Relaxed surfaces of Ti4SnTe (I4mm)

Miller indices refer to the conventional cell with roughly a = 4.0 Å, c = 14.6 Å. A slab's termination, or an adsorbate's site, needn't be the most stable one. Unless it was free, the lattice is the bulk crystal's, which may come from another functional.

A (001) slab (2 Sn, 2 Te and 8 Ti atoms, net moment 0.3 μB), relaxed in r2SCAN+rVV10 with the first 4 atoms held:
12
Lattice="3.9588 0 0 0 3.9588 0 0 0 26.7695" pbc="T T F"
Sn 1.979 1.979 11.812
Ti 0 0 12.166
Ti 1.979 1.979 14.604
Te 0 0 14.927
Ti 0 0 7.638
Te 1.979 1.979 7.567
Ti 1.979 0 9.711
Ti 0 1.979 9.711
Ti 1.979 0 17.018
Ti 0 1.979 17.018
Sn 0 0 19.202
Ti 1.979 1.979 19.174
